Relaxed surfaces of Sc4SeS2 (R-3m)

Miller indices refer to the conventional cell with roughly a = 3.7 Å, c = 35.8 Å. A slab's termination, or an adsorbate's site, needn't be the most stable one. Unless it was free, the lattice is the bulk crystal's, which may come from another functional.

A (10-17) slab (8 S, 16 Sc and 4 Se atoms), relaxed in r2SCAN:
28
Lattice="3.6645 0 0 -1.8322 14.0317 0 0 0 23.4652" pbc="T T F"
S 1.832 0.221 7.369
Se 1.832 3.989 7.358
S 1.832 7.786 7.636
Sc 0 1.977 7.772
Sc 0 5.991 7.845
Sc 1.832 12.497 7.798
Sc 0 9.576 8.152
Sc 1.832 0.006 10.059
S 0 1.829 10.245
Sc 1.832 3.612 10.198
Sc 1.832 7.679 10.27
Se 0 5.638 10.421
Sc 1.832 11.242 10.648
S 0 9.424 10.681
Sc 0 1.748 12.817
S 1.832 3.567 12.784
Se 1.832 7.353 13.044
Sc 0 5.312 13.195
S 1.832 11.162 13.22
Sc 0 9.379 13.267
Sc 0 12.985 13.406
Sc 1.832 3.414 15.313
Sc 1.832 7 15.621
Sc 0 0.494 15.668
Sc 1.832 11.014 15.693
S 0 5.204 15.829
Se 0 9.002 16.107
S 0 12.77 16.096

A (10-17) slab with S8Sc16 beyond the crystal's formula (20 S, 40 Sc and 6 Se atoms), relaxed in r2SCAN:
66
Lattice="7.329 0 0 -1.8322 14.0317 0 0 0 26.1609" pbc="T T F"
S 5.506 0.296 7.409
Se 1.842 3.986 7.373
S 1.849 0.27 7.467
S 1.82 7.711 7.733
S 5.482 7.654 7.699
Sc 0.018 2.021 7.818
Sc 1.853 12.537 7.829
Sc 5.5 12.534 7.831
Sc 3.678 2.058 7.856
Sc 0.022 5.913 7.891
Sc -0.016 9.527 8.144
Sc 3.669 9.487 8.135
Sc 3.636 5.887 8.214
Sc 1.831 0.035 10.147
Sc 5.52 0.052 10.128
Sc 1.885 3.708 10.25
Sc 5.465 3.682 10.247
S 3.668 1.841 10.314
S 0.025 1.916 10.288
Se -0.016 5.63 10.431
Sc 1.855 7.585 10.367
Sc 5.47 7.609 10.358
S 0 9.371 10.646
S 3.658 9.43 10.622
Sc 1.815 11.256 10.646
Sc 5.507 11.255 10.644
Sc 0.005 1.73 12.815
Sc 3.669 1.745 12.826
S 1.841 3.554 12.884
S 5.496 3.554 12.877
Sc 0.003 5.306 13.049
Sc 3.666 5.334 13
Se 1.832 7.333 13.08
Se 5.497 7.333 13.08
Sc 3.661 9.359 13.112
Sc -0.002 9.332 13.161
S 1.823 11.111 13.277
S 5.497 11.111 13.284
Sc -0.004 12.92 13.335
Sc 3.659 12.936 13.346
Sc 1.849 3.41 15.515
Sc 5.486 3.41 15.516
S 0.006 5.235 15.539
S 3.665 5.295 15.515
Se 3.68 9.036 15.729
Sc 1.81 7.08 15.794
Sc 5.523 7.056 15.803
S -0.004 12.824 15.847
Sc 1.78 10.957 15.911
Sc 5.529 10.983 15.914
S 3.639 12.75 15.873
Sc -0.023 0.581 16.033
Sc 3.666 0.598 16.014
Sc 0.028 8.779 17.947
Sc 3.68 5.138 18.017
Sc -0.004 5.179 18.026
Sc 1.811 2.129 18.332
Sc 5.493 2.131 18.33
Sc 3.643 8.752 18.269
Sc -0.014 12.607 18.304
Sc 3.646 12.644 18.343
S 1.844 6.954 18.428
S 5.511 7.011 18.462
S 3.648 0.363 18.694
S -0.009 0.337 18.752
Se 1.823 10.679 18.788

A (10-17) slab with S4Sc8 beyond the crystal's formula (16 S, 32 Sc and 6 Se atoms), relaxed in r2SCAN:
54
Lattice="7.329 0 0 -1.8322 14.0317 0 0 0 23.4652" pbc="T T F"
Se 1.831 3.993 7.343
S 1.83 0.254 7.418
S 5.495 0.292 7.364
S 5.495 7.714 7.648
S 1.83 7.778 7.681
Sc 0.01 2.013 7.791
Sc 3.65 2.011 7.789
Sc 3.624 5.975 7.85
Sc 1.845 12.533 7.797
Sc 5.479 12.53 7.798
Sc 0.035 5.973 7.855
Sc -0.015 9.56 8.142
Sc 3.676 9.567 8.144
Sc 1.831 0.011 10.087
Sc 5.494 0.025 10.062
Sc 1.829 3.618 10.206
S 0.005 1.831 10.268
S 3.656 1.833 10.266
Sc 5.498 3.611 10.255
Sc 1.824 7.66 10.318
Sc 5.505 7.677 10.299
Se -0.006 5.634 10.425
Se 3.669 5.637 10.413
Sc 1.84 11.247 10.631
Sc 5.488 11.247 10.628
S 0.001 9.435 10.658
S 3.664 9.418 10.668
Sc 0.009 1.744 12.837
Sc 3.656 1.743 12.834
S 1.833 3.572 12.797
S 5.496 3.555 12.807
Se 5.503 7.357 13.04
Sc 3.673 5.33 13.147
Se 1.828 7.353 13.052
Sc -0.008 5.314 13.166
Sc -0.001 9.38 13.21
S 1.84 11.157 13.2
S 5.492 11.16 13.197
Sc 3.668 9.373 13.259
Sc 0.003 12.966 13.403
Sc 3.666 12.979 13.378
Sc 1.821 3.424 15.321
Sc 5.512 3.43 15.324
Sc 1.873 7.015 15.616
Sc 5.462 7.017 15.611
Sc 0.017 0.46 15.667
Sc 3.651 0.458 15.668
Sc 1.847 10.979 15.676
Sc 5.487 10.978 15.675
S 3.666 5.212 15.784
S 0.002 5.277 15.817
S 3.667 12.736 16.047
Se 3.665 8.997 16.122
S 0.002 12.698 16.101
